Relaxed structures from a DFT study of N on O's site in amorphous In-Ga-Zn oxide (In:Ga:Zn = 2:1:1)

They can include metastable forms and reference structures, such as a clean host or a free molecule. Learned potentials proposed many of the starting structures, and made any amorphous part.

A periodic cell (Ga18In36NO98Zn18, charge +1), relaxed in r2SCAN:
171
Lattice="13.1053 0 0 0 13.1053 0 0 0 13.1053" pbc="T T T"
O 4.825 11.468 0.127
O 2.136 2.109 0.229
O 2.251 5.438 0.155
O 10.507 6.756 0.378
O 6.502 0.564 0.489
O 8.93 4.375 0.459
In 11.063 4.624 0.454
In 2.764 11.13 0.534
Zn 11.817 11.541 0.483
O 12.314 1.088 0.552
Ga 0.997 0.696 0.67
In 8.536 13.079 0.683
In 4.319 5.632 0.776
In 7.993 6.317 0.845
Ga 8.941 9.905 0.935
In 5.7 2.448 1.033
O 7.845 8.399 1.077
O 1.848 9.36 1.245
In 1.02 6.799 1.283
O 4.935 8.742 1.532
O 12.661 5.363 1.605
O 10.31 12.344 1.555
O 6.162 5.798 1.838
In 5.459 12.2 2.01
In 10.984 1.292 2.142
O 8.914 1.524 2.098
O 12.66 11.123 2.135
O 4.424 1.257 2.264
In 2.618 2.521 2.261
O 1.574 0.299 2.414
O 10.901 3.432 2.359
Ga 0.453 9.611 2.437
O 7.149 10.861 2.36
O 3.921 4.188 2.489
O 2.71 6.975 2.508
In 10.652 7.654 2.495
O 12.71 8.002 2.462
O 9.884 9.62 2.533
O 3.59 11.191 2.53
O 6.891 3.074 2.571
In 8.865 3.834 2.62
O 0.588 2.769 2.84
O 9.218 6.072 2.759
In 6.602 8.839 2.777
In 3.308 8.966 2.867
In 12.578 4.351 3.391
In 10.965 11.325 3.364
Zn 7.628 1.439 3.614
O 6.343 0.057 3.682
In 5.873 4.505 3.716
Zn 3.146 5.551 3.668
Zn 2.376 12.049 3.762
O 11.617 0.416 3.929
O 1.517 9.721 4.01
Zn 7.675 11.639 4.099
In 0.502 1.095 4.155
Ga 4.675 1.209 4.174
O 4.793 9.099 4.331
O 2.773 2.025 4.372
O 6.983 7.607 4.38
O 7.905 4.531 4.647
O 10.385 7.857 4.706
O 9.467 11.724 4.726
O 4.718 5.823 4.794
O 1.784 4.962 4.94
In 8.659 6.516 4.854
O 3.983 12.739 4.904
O 8.885 1.833 4.972
O 5.518 2.626 5.021
O 11.619 5.041 5.036
O 12.073 10.448 5.197
Zn 10.066 0.395 5.319
Ga 5.241 7.533 5.297
Zn 4.839 10.896 5.339
O 1.202 12.553 5.313
Ga 0.427 9.29 5.452
O 6.721 10.737 5.518
Ga 2.067 3.217 5.591
O 0.291 2.621 5.683
Zn 10.405 9.564 5.745
O 0.423 7.452 5.852
Ga 1.938 6.357 6.155
O 3.201 7.653 6.161
In 8.131 3.189 6.342
In 11.511 6.812 6.258
In 11.96 3.739 6.643
O 9.495 6.377 6.838
O 3.615 10.929 6.805
In 2.929 12.901 6.766
Zn 4.981 2.452 6.93
In 12.902 12.039 6.876
O 11.072 0.108 6.977
O 5.869 7.394 6.992
O 3.002 2.821 7.072
Ga 7.591 10.774 7.072
O 0.853 9.971 7.17
O 9.346 10.149 7.209
O 10.043 3.26 7.271
O 11.383 8.536 7.477
In 2.781 9.194 7.454
O 6.86 2.086 7.634
O 2.01 5.295 7.768
Zn 5.75 5.712 7.82
O 8.026 12.427 7.767
O 1.157 0.329 7.854
O 7.472 4.706 7.857
O 12.194 5.505 7.866
O 4.541 0.585 7.963
Zn 10.655 1.688 8.132
Zn 6.486 0.3 8.316
O 4.938 4.042 8.37
Ga 8.895 5.696 8.435
Zn 5.594 8.544 8.488
O 6.89 9.898 8.515
In 10.016 12 8.455
O 12.387 2.748 8.595
Ga 3.095 3.913 8.654
Ga 0.619 5.952 8.787
In 9.667 8.731 8.788
O 12.087 11.357 8.762
In 12.72 9.296 8.921
Ga 0.733 1.665 9.047
Zn 6.658 3.349 9.135
O 1.399 7.644 9.094
O 3.877 9.199 9.171
O 8.281 7.294 9.281
Zn 3.472 0.655 9.601
O 5.529 6.78 9.635
O 10.021 0.78 9.679
O 2.316 2.449 9.667
In 11.541 4.195 9.948
O 9.669 4.943 9.925
O 9.303 10.587 9.936
O 2.492 12.069 9.935
O 11.252 8.298 10.158
Ga 3.604 10.662 10.226
O 0.158 5.21 10.375
N 2.157 7.332 10.383
In 7.242 10.793 10.369
O 7.177 13.056 10.417
O 3.234 4.763 10.455
O 5.24 11.361 10.542
O 0.069 0.935 10.589
Ga 3.939 6.541 10.553
Ga 8.485 1.232 10.674
O 7.663 2.866 10.658
Ga 7.047 7.237 10.686
O 0.606 9.922 10.662
In 0.476 11.999 10.731
O 4.341 1.335 11.176
O 6.692 8.947 11.317
Zn 8.505 4.365 11.551
Zn 1.515 5.722 11.568
Ga 1.621 8.711 11.581
Zn 10.072 11.019 11.613
In 11.419 1.194 11.721
In 3.206 2.989 11.743
O 11.654 12.1 11.766
In 5.534 12.958 11.847
O 11.318 3.38 11.859
O 7.536 6.028 11.909
O 3.151 9.779 11.906
In 11.441 8.038 12.166
O 9.393 1.071 12.261
O 4.457 7.054 12.253
O 0.379 7.717 12.565
In 5.121 9.061 12.658
O 8.353 11.201 12.751
O 1.291 12.258 12.788
O 4.794 3.751 12.894
O 10.614 9.743 13.006

A periodic cell (Ga18In36NO98Zn18, charge +1), relaxed in HSE06:
171
Lattice="13.1053 0 0 0 13.1053 0 0 0 13.1053" pbc="T T T"
O 4.857 11.419 0.104
O 2.144 2.129 0.231
O 2.3 5.535 0.184
O 8.95 4.398 0.428
In 11.078 4.648 0.446
O 10.53 6.767 0.369
In 2.794 11.106 0.509
Zn 11.785 11.531 0.514
O 6.497 0.527 0.556
O 12.35 1.108 0.588
In 8.566 0.012 0.669
Ga 1.026 0.701 0.69
In 4.383 5.57 0.702
In 8.018 6.325 0.815
In 5.683 2.398 1.042
Ga 8.995 9.876 0.965
O 7.87 8.392 1.091
O 1.844 9.389 1.247
In 1.018 6.831 1.296
O 4.909 8.697 1.525
O 12.678 5.373 1.59
O 10.329 12.396 1.596
O 6.184 5.795 1.792
In 5.471 12.158 2.01
In 10.99 1.313 2.15
O 8.922 1.557 2.101
O 4.372 1.28 2.247
O 12.648 11.132 2.164
In 2.602 2.566 2.264
O 10.896 3.454 2.34
O 1.552 0.325 2.439
O 12.685 8.031 2.435
Ga 0.449 9.624 2.439
O 6.885 3.092 2.529
O 3.91 4.226 2.452
In 10.653 7.659 2.508
O 7.063 10.811 2.456
O 3.588 11.197 2.5
In 8.855 3.836 2.557
O 9.911 9.623 2.557
O 9.23 6.077 2.743
O 2.54 7.067 2.671
In 6.579 8.795 2.754
O 0.595 2.812 2.871
In 3.296 8.986 2.875
In 12.556 4.378 3.369
In 10.96 11.346 3.383
Zn 7.604 1.46 3.597
Zn 3.142 5.583 3.642
O 6.309 0.08 3.66
In 5.867 4.504 3.677
Zn 2.34 12.059 3.726
O 11.618 0.467 3.941
O 1.499 9.765 4.014
Ga 4.639 1.205 4.138
Zn 7.641 11.642 4.131
In 0.498 1.129 4.167
O 4.788 9.096 4.331
O 2.747 2.042 4.37
O 7 7.628 4.386
O 7.903 4.53 4.61
O 4.737 5.84 4.732
O 10.376 7.84 4.721
O 9.448 11.756 4.706
In 8.658 6.505 4.832
O 3.938 12.74 4.868
O 8.827 1.799 4.995
O 5.468 2.648 4.95
O 1.805 4.982 4.95
O 11.661 5.041 5.045
O 12.055 10.452 5.215
Zn 10.073 0.414 5.306
Ga 5.245 7.526 5.285
Zn 4.794 10.893 5.321
O 1.151 12.567 5.315
Ga 0.417 9.304 5.45
Ga 2.05 3.243 5.582
O 6.671 10.869 5.611
O 0.292 2.623 5.711
Zn 10.421 9.538 5.786
O 0.406 7.47 5.864
Ga 1.925 6.373 6.157
O 3.188 7.662 6.178
In 8.172 3.226 6.312
In 11.505 6.801 6.266
In 11.975 3.748 6.655
In 2.863 12.896 6.712
O 9.5 6.3 6.805
O 3.562 10.94 6.78
Zn 4.942 2.552 6.852
In 12.864 12.048 6.885
O 11.019 0.087 6.998
O 5.852 7.354 6.975
O 2.986 2.871 7.062
Ga 7.579 10.691 7.116
O 10.069 3.228 7.232
O 0.825 9.962 7.181
O 9.359 10.192 7.229
In 2.752 9.209 7.44
O 6.834 2.094 7.515
O 11.339 8.511 7.504
O 1.131 0.325 7.847
O 2.019 5.312 7.78
Zn 5.788 5.688 7.838
Zn 6.368 0.28 7.914
O 4.469 0.601 7.859
O 7.501 4.674 7.866
O 12.214 5.506 7.867
O 7.86 12.281 8.039
Zn 10.668 1.685 8.154
O 4.942 4.026 8.376
Ga 8.926 5.672 8.432
Zn 5.54 8.492 8.473
O 6.971 9.702 8.517
In 9.998 11.995 8.495
O 12.392 2.747 8.621
Ga 3.094 3.914 8.657
O 12.057 11.344 8.745
Ga 0.63 5.953 8.796
In 9.654 8.749 8.832
In 12.694 9.312 8.922
Ga 0.74 1.651 9.056
Zn 6.677 3.274 9.091
O 1.419 7.628 9.125
O 3.864 9.223 9.134
O 8.335 7.257 9.299
Zn 3.512 0.605 9.575
O 5.54 6.767 9.634
O 9.99 0.751 9.666
O 2.331 2.429 9.66
O 9.698 4.885 9.904
O 2.475 12.061 9.94
In 11.58 4.189 9.981
O 9.303 10.576 9.966
O 11.261 8.318 10.177
Ga 3.616 10.673 10.208
In 7.212 10.843 10.236
O 0.175 5.225 10.388
N 2.18 7.332 10.372
O 5.227 11.465 10.402
O 3.24 4.739 10.473
Ga 3.949 6.518 10.548
O 0.07 0.918 10.592
O 7.67 2.821 10.635
O 0.62 9.926 10.644
Ga 8.52 1.204 10.732
Ga 7.057 7.271 10.672
In 0.492 11.995 10.781
O 7.354 12.914 10.803
O 4.368 1.279 11.161
O 6.675 8.991 11.287
Zn 8.485 4.362 11.515
Zn 1.539 5.73 11.587
Ga 1.636 8.71 11.555
In 3.233 2.919 11.713
Zn 10.042 11.031 11.656
In 11.478 1.208 11.775
O 11.661 12.106 11.793
O 11.396 3.396 11.886
O 7.557 6.054 11.886
O 3.181 9.766 11.883
In 5.563 12.923 11.876
O 4.522 7.024 12.227
In 11.473 8.046 12.174
O 9.473 1.153 12.308
O 0.403 7.731 12.561
In 5.138 9.028 12.66
O 1.347 12.278 12.8
O 4.808 3.685 12.873
O 8.428 11.205 12.9
O 10.656 9.734 13.02

A periodic cell (Ga18In36NO98Zn18, net moment 1 μB), relaxed in r2SCAN:
171
Lattice="13.1053 0 0 0 13.1053 0 0 0 13.1053" pbc="T T T"
O 4.9 11.359 0.083
O 2.148 2.105 0.215
O 2.317 5.513 0.286
O 10.521 6.787 0.334
O 8.97 4.377 0.402
In 11.105 4.666 0.382
In 2.8 11.054 0.442
Zn 11.81 11.598 0.425
O 12.362 1.123 0.517
In 8.573 0.012 0.608
O 6.493 0.505 0.562
Ga 1.031 0.663 0.642
In 8.025 6.325 0.811
In 4.381 5.611 0.925
Ga 8.993 9.84 0.898
O 7.779 8.417 1.028
In 5.734 2.394 1.062
O 1.851 9.325 1.214
In 1.041 6.915 1.31
O 10.337 12.41 1.524
O 12.669 5.454 1.584
O 4.912 8.715 1.591
O 6.244 5.804 1.914
In 5.444 12.164 2.02
In 10.997 1.335 2.086
O 8.914 1.559 2.061
O 12.652 11.209 2.072
O 4.373 1.291 2.256
In 2.609 2.579 2.254
O 10.919 3.473 2.291
O 1.551 0.356 2.407
O 12.695 8.103 2.408
Ga 0.443 9.703 2.355
O 3.552 11.218 2.447
In 10.676 7.645 2.505
O 9.876 9.61 2.508
O 7.039 10.826 2.473
O 6.895 3.09 2.58
In 8.87 3.85 2.559
O 3.88 4.256 2.582
O 2.673 7.016 2.617
O 9.211 6.086 2.719
O 0.602 2.874 2.838
In 6.593 8.798 2.818
In 3.284 8.998 2.908
In 10.925 11.356 3.31
In 12.549 4.434 3.37
Zn 7.634 1.434 3.572
O 6.291 0.112 3.671
Zn 2.29 12.047 3.69
In 5.869 4.507 3.751
Zn 3.071 5.605 3.815
O 11.609 0.489 3.895
O 1.498 9.879 3.929
In 0.487 1.177 4.128
Zn 7.618 11.689 4.126
Ga 4.63 1.217 4.158
O 2.741 2.077 4.385
O 4.775 9.137 4.373
O 6.964 7.657 4.483
O 7.909 4.544 4.633
O 10.349 7.834 4.686
O 9.42 11.816 4.653
O 4.721 5.827 4.816
In 8.651 6.52 4.845
O 3.912 12.724 4.843
O 8.853 1.834 4.953
O 5.469 2.644 5.003
O 11.543 5.044 5.008
O 11.955 10.462 5.037
O 1.708 5.053 5.095
Zn 10.092 0.446 5.268
Ga 0.335 9.357 5.309
O 1.14 12.622 5.266
Ga 5.135 7.543 5.356
Zn 4.75 10.903 5.35
O 0.294 7.509 5.513
Ga 2.024 3.283 5.603
O 6.628 10.966 5.612
O 0.27 2.631 5.693
Zn 10.363 9.545 5.714
O 3.104 7.727 6.057
In 8.155 3.215 6.315
Ga 1.741 6.518 6.308
In 11.527 6.797 6.302
In 11.975 3.787 6.652
In 2.839 12.908 6.691
O 9.481 6.359 6.831
In 12.852 12.105 6.842
Zn 4.922 2.538 6.889
O 0.759 10.187 6.942
O 3.598 10.963 6.883
O 10.998 0.104 6.98
O 2.958 2.88 7.08
O 5.738 7.339 7.05
Ga 7.507 10.667 7.112
O 10.051 3.234 7.234
O 9.305 10.241 7.167
O 11.261 8.597 7.372
In 2.618 9.242 7.399
O 6.843 2.062 7.54
O 1.128 0.34 7.841
O 4.451 0.632 7.843
Zn 6.327 0.256 7.92
O 7.469 4.67 7.868
O 2.167 5.407 7.92
O 12.255 5.477 7.87
Zn 5.735 5.665 7.877
O 1.029 7.856 8.11
O 7.774 12.219 8.146
Zn 10.676 1.723 8.172
O 4.941 3.984 8.442
Ga 8.91 5.66 8.426
O 6.897 9.634 8.48
In 9.991 11.99 8.469
O 12.4 2.741 8.626
Zn 5.418 8.459 8.555
Ga 3.085 3.909 8.679
In 9.632 8.731 8.752
In 12.692 9.288 8.763
O 12.083 11.368 8.767
Ga 0.752 1.669 9.051
Zn 6.687 3.258 9.107
Ga 1.23 6.396 9.159
O 3.707 9.126 9.168
O 8.321 7.254 9.279
Zn 3.5 0.578 9.566
O 9.994 0.743 9.65
O 2.351 2.417 9.675
O 5.557 6.713 9.719
In 11.716 4.445 9.787
O 9.726 4.889 9.879
O 9.304 10.547 9.921
O 2.47 12.048 9.934
O 11.268 8.291 10.08
Ga 3.598 10.641 10.195
In 7.21 10.861 10.153
O 5.209 11.478 10.318
O 0.267 5.481 10.433
N 2.434 7.202 10.483
O 0.702 9.835 10.514
O 0.123 0.899 10.586
O 7.679 2.835 10.649
O 3.255 4.672 10.606
Ga 8.537 1.222 10.726
Ga 7.099 7.28 10.679
In 0.431 11.929 10.665
Ga 4.115 6.355 10.819
O 7.406 12.903 10.861
O 4.433 1.257 11.119
O 6.689 9.012 11.245
Zn 8.572 4.372 11.485
Ga 1.691 8.632 11.486
Zn 10.034 11.017 11.609
In 11.509 1.306 11.683
In 3.306 2.856 11.747
O 11.521 3.521 11.745
O 11.63 12.121 11.712
Zn 1.503 5.428 11.784
O 7.636 6.057 11.873
O 3.224 9.708 11.87
In 5.583 12.875 11.867
In 11.49 8.032 12.09
O 9.513 1.232 12.299
O 4.755 6.953 12.425
O 0.431 7.707 12.506
In 5.264 9.033 12.737
O 1.317 12.223 12.756
O 8.418 11.188 12.858
O 4.794 3.715 12.975
O 10.658 9.719 12.96

A periodic cell (Ga18In36NO98Zn18, net moment 1 μB), relaxed in HSE06:
171
Lattice="13.1053 0 0 0 13.1053 0 0 0 13.1053" pbc="T T T"
O 4.885 11.367 0.09
O 2.144 2.131 0.226
O 2.357 5.572 0.286
O 10.541 6.789 0.331
O 8.984 4.394 0.38
In 11.111 4.677 0.363
Zn 11.772 11.568 0.448
O 12.369 1.157 0.538
In 2.8 11.056 0.452
In 8.586 0.029 0.608
O 6.499 0.491 0.566
Ga 1.033 0.682 0.664
In 8.034 6.328 0.788
In 4.428 5.545 0.861
Ga 8.994 9.836 0.898
O 7.797 8.405 1.041
In 5.726 2.357 1.076
O 1.841 9.353 1.221
In 1.037 6.917 1.304
O 12.705 5.416 1.535
O 10.335 12.431 1.545
O 4.898 8.712 1.577
O 6.258 5.781 1.872
In 5.449 12.131 2.019
In 10.995 1.339 2.099
O 8.92 1.579 2.052
O 12.632 11.187 2.086
O 4.35 1.302 2.25
In 2.601 2.592 2.27
O 10.909 3.482 2.269
O 1.532 0.373 2.428
O 12.67 8.093 2.377
Ga 0.431 9.687 2.37
O 3.55 11.219 2.45
In 8.861 3.857 2.507
O 3.883 4.265 2.55
In 10.657 7.658 2.515
O 9.878 9.611 2.501
O 7.008 10.795 2.501
O 6.896 3.098 2.554
O 9.214 6.081 2.702
O 2.555 7.074 2.701
In 6.579 8.776 2.796
O 0.615 2.894 2.885
In 3.273 9.006 2.903
In 12.526 4.441 3.327
In 10.915 11.345 3.317
O 6.284 0.116 3.634
Zn 7.629 1.452 3.571
In 5.872 4.497 3.734
Zn 2.28 12.06 3.69
Zn 3.083 5.621 3.778
O 11.614 0.523 3.898
O 1.483 9.877 3.935
Ga 4.621 1.209 4.142
Zn 7.596 11.68 4.14
In 0.483 1.19 4.152
O 2.743 2.079 4.386
O 4.765 9.119 4.364
O 6.976 7.659 4.461
O 7.906 4.536 4.618
O 9.409 11.832 4.626
O 10.34 7.804 4.686
O 4.739 5.842 4.766
In 8.646 6.506 4.827
O 3.907 12.724 4.839
O 8.82 1.805 4.978
O 5.453 2.645 4.971
O 11.607 5.04 5.005
O 11.93 10.403 5
O 1.759 5.048 5.098
Zn 10.098 0.443 5.265
Ga 5.151 7.538 5.343
Ga 0.328 9.353 5.314
O 1.126 12.635 5.287
Zn 4.735 10.878 5.357
Ga 2.033 3.282 5.602
O 0.301 7.509 5.57
O 6.608 10.999 5.646
O 0.293 2.62 5.733
Zn 10.371 9.508 5.741
O 3.107 7.725 6.109
In 8.185 3.226 6.307
Ga 1.765 6.499 6.292
In 11.527 6.783 6.308
In 11.992 3.786 6.648
In 2.842 12.896 6.679
O 9.488 6.307 6.796
Zn 4.923 2.556 6.87
O 0.729 10.192 6.943
O 3.549 10.947 6.858
In 12.874 12.123 6.891
O 11.012 0.084 6.977
O 5.747 7.337 7.035
O 2.977 2.91 7.078
Ga 7.507 10.664 7.123
O 10.081 3.205 7.198
O 9.299 10.23 7.177
O 11.237 8.564 7.406
In 2.578 9.241 7.416
O 6.834 2.083 7.502
O 4.447 0.616 7.823
O 1.157 0.342 7.862
Zn 6.34 0.27 7.854
O 7.49 4.669 7.867
O 2.153 5.422 7.935
O 12.25 5.463 7.87
Zn 5.765 5.673 7.887
O 7.769 12.218 8.143
Zn 10.702 1.709 8.167
O 1.008 7.904 8.19
Ga 8.926 5.67 8.414
O 4.941 4.003 8.455
Zn 5.4 8.462 8.53
O 6.878 9.643 8.487
In 9.982 11.988 8.457
O 12.409 2.739 8.639
Ga 3.087 3.919 8.677
In 9.633 8.751 8.787
In 12.667 9.305 8.788
O 12.062 11.364 8.768
Ga 0.759 1.669 9.066
Zn 6.697 3.254 9.086
Ga 1.219 6.408 9.171
O 3.7 9.147 9.156
O 8.329 7.263 9.267
Zn 3.513 0.559 9.553
O 9.966 0.726 9.616
O 2.355 2.428 9.678
O 5.559 6.725 9.715
In 11.733 4.442 9.785
O 9.752 4.9 9.858
O 9.285 10.564 9.924
O 2.468 12.043 9.959
O 11.254 8.334 10.118
In 7.195 10.866 10.144
Ga 3.597 10.64 10.202
O 5.206 11.47 10.341
O 0.269 5.486 10.448
N 2.445 7.211 10.487
O 0.689 9.857 10.542
O 0.111 0.893 10.59
O 7.7 2.825 10.624
O 3.251 4.669 10.631
Ga 8.54 1.204 10.714
Ga 7.101 7.294 10.668
In 0.448 11.939 10.719
Ga 4.121 6.349 10.81
O 7.404 12.891 10.878
O 4.423 1.225 11.127
O 6.682 9.015 11.26
Zn 8.579 4.377 11.454
Ga 1.684 8.642 11.486
Zn 10.03 11.033 11.608
In 11.526 1.313 11.715
In 3.315 2.823 11.741
O 11.523 3.523 11.742
O 11.642 12.129 11.739
Zn 1.524 5.39 11.792
O 7.657 6.073 11.854
O 3.224 9.704 11.877
In 5.587 12.864 11.877
In 11.502 8.046 12.112
O 9.526 1.211 12.278
O 4.782 6.933 12.407
O 0.434 7.724 12.51
In 5.233 9.014 12.723
O 1.348 12.254 12.778
O 8.434 11.205 12.892
O 4.816 3.661 12.955
O 10.651 9.725 12.957

A periodic cell (Ga18In36NO98Zn18, charge -1), relaxed in r2SCAN:
171
Lattice="13.1053 0 0 0 13.1053 0 0 0 13.1053" pbc="T T T"
O 4.902 11.373 0.084
O 2.137 2.111 0.214
O 10.503 6.753 0.295
O 8.944 4.356 0.401
In 11.087 4.655 0.376
O 2.243 5.402 0.407
In 2.812 11.053 0.431
Zn 11.915 11.808 0.435
O 12.348 1.01 0.515
O 6.488 0.501 0.569
Ga 1.057 0.667 0.648
In 8.562 13.083 0.577
In 7.992 6.302 0.802
Ga 9.012 9.774 0.851
In 4.325 5.628 0.96
O 7.746 8.398 1.004
In 5.744 2.393 1.055
O 1.872 9.346 1.229
In 1.021 6.904 1.355
O 10.322 12.395 1.514
O 4.901 8.735 1.594
O 12.548 5.54 1.671
O 6.219 5.819 1.928
O 8.885 1.539 2.031
In 5.439 12.161 2.02
In 10.963 1.317 2.084
O 12.638 11.224 2.078
O 4.351 1.333 2.246
In 2.605 2.651 2.233
O 10.904 3.445 2.273
Ga 0.451 9.731 2.338
O 1.551 0.346 2.409
O 12.71 8.134 2.444
In 10.71 7.59 2.475
O 9.866 9.554 2.481
O 7.014 10.825 2.508
O 3.552 11.235 2.454
O 6.886 3.095 2.584
In 8.859 3.844 2.559
O 3.865 4.299 2.647
O 2.678 7.036 2.64
O 9.198 6.076 2.702
O 0.578 2.873 2.773
In 6.595 8.791 2.801
In 3.284 9.021 2.923
In 10.888 11.305 3.278
In 12.522 4.399 3.384
Zn 7.628 1.421 3.55
O 6.266 0.126 3.663
In 5.853 4.52 3.748
Zn 2.281 12.049 3.7
O 11.606 0.499 3.887
Zn 3.056 5.656 3.887
O 1.494 9.904 3.931
In 0.488 1.187 4.1
Ga 4.604 1.248 4.136
Zn 7.589 11.698 4.149
O 2.71 2.118 4.367
O 4.779 9.165 4.391
O 6.969 7.685 4.486
O 7.899 4.548 4.625
O 9.406 11.818 4.626
O 10.349 7.825 4.665
O 4.737 5.847 4.841
In 8.645 6.524 4.829
O 3.894 12.769 4.839
O 8.861 1.836 4.915
O 5.455 2.657 4.996
O 11.478 5.024 4.986
O 11.945 10.462 5.024
O 1.701 5.083 5.157
Zn 10.098 0.439 5.252
Ga 0.323 9.345 5.288
Zn 4.737 10.942 5.349
O 1.126 12.643 5.265
Ga 5.132 7.567 5.37
O 0.276 7.506 5.501
O 0.245 2.663 5.639
Ga 2.011 3.305 5.618
Zn 10.366 9.527 5.71
O 6.604 11.067 5.684
O 3.098 7.727 6.063
In 8.144 3.204 6.289
In 11.511 6.784 6.28
Ga 1.705 6.548 6.402
In 11.938 3.772 6.633
In 2.826 12.965 6.688
O 9.457 6.377 6.818
O 3.538 11.006 6.832
In 12.849 12.087 6.828
Zn 4.918 2.528 6.873
O 0.743 10.157 6.936
O 10.992 0.092 6.974
O 2.929 2.834 7.088
O 5.763 7.362 7.053
Ga 7.52 10.683 7.145
O 10.027 3.197 7.213
O 9.317 10.256 7.155
O 11.257 8.589 7.358
In 2.632 9.261 7.389
O 6.862 2.038 7.518
O 1.107 0.331 7.844
O 12.184 5.453 7.825
Zn 6.329 0.239 7.912
O 4.458 0.636 7.856
O 7.481 4.666 7.853
Zn 5.749 5.676 7.865
O 2.173 5.382 7.965
O 1.067 7.787 8.081
Zn 10.674 1.712 8.171
O 7.79 12.225 8.193
O 4.965 3.967 8.35
Ga 8.925 5.65 8.414
O 6.964 9.62 8.512
In 10.012 11.983 8.484
O 12.391 2.731 8.616
Zn 5.45 8.472 8.566
Ga 3.116 3.896 8.693
In 9.632 8.734 8.745
In 12.716 9.244 8.738
O 12.097 11.348 8.759
Ga 0.747 1.671 9.049
Zn 6.694 3.252 9.076
O 3.772 9.217 9.104
Ga 1.351 6.413 9.263
O 8.352 7.237 9.291
Zn 3.501 0.613 9.583
O 10.011 0.742 9.665
O 2.345 2.4 9.675
O 5.574 6.718 9.711
In 11.739 4.46 9.778
O 9.732 4.852 9.859
O 9.332 10.544 9.93
O 2.49 12.074 9.96
O 11.285 8.277 10.052
Ga 3.625 10.665 10.187
In 7.242 10.858 10.199
O 5.242 11.499 10.314
O 0.243 5.49 10.445
O 3.419 4.603 10.541
O 0.748 9.818 10.464
O 0.123 0.885 10.581
O 7.674 2.827 10.632
In 0.439 11.909 10.635
Ga 8.545 1.223 10.73
N 2.419 7.091 10.655
Ga 7.108 7.269 10.672
Ga 4.114 6.358 10.812
O 7.43 12.9 10.918
O 4.428 1.286 11.147
O 6.694 8.999 11.25
Zn 8.583 4.361 11.469
Ga 1.734 8.605 11.451
Zn 10.083 10.973 11.628
In 11.509 1.308 11.659
O 11.645 12.104 11.692
In 3.285 2.899 11.758
O 11.496 3.501 11.753
Zn 1.543 5.673 11.822
O 7.645 6.04 11.86
O 3.25 9.722 11.858
In 5.574 12.891 11.867
In 11.509 7.982 12.058
O 9.523 1.227 12.303
O 4.783 6.921 12.442
O 0.428 7.762 12.561
In 5.255 8.998 12.73
O 8.419 11.151 12.846
O 1.302 12.211 12.767
O 10.617 9.625 12.917
O 4.754 3.724 13.035
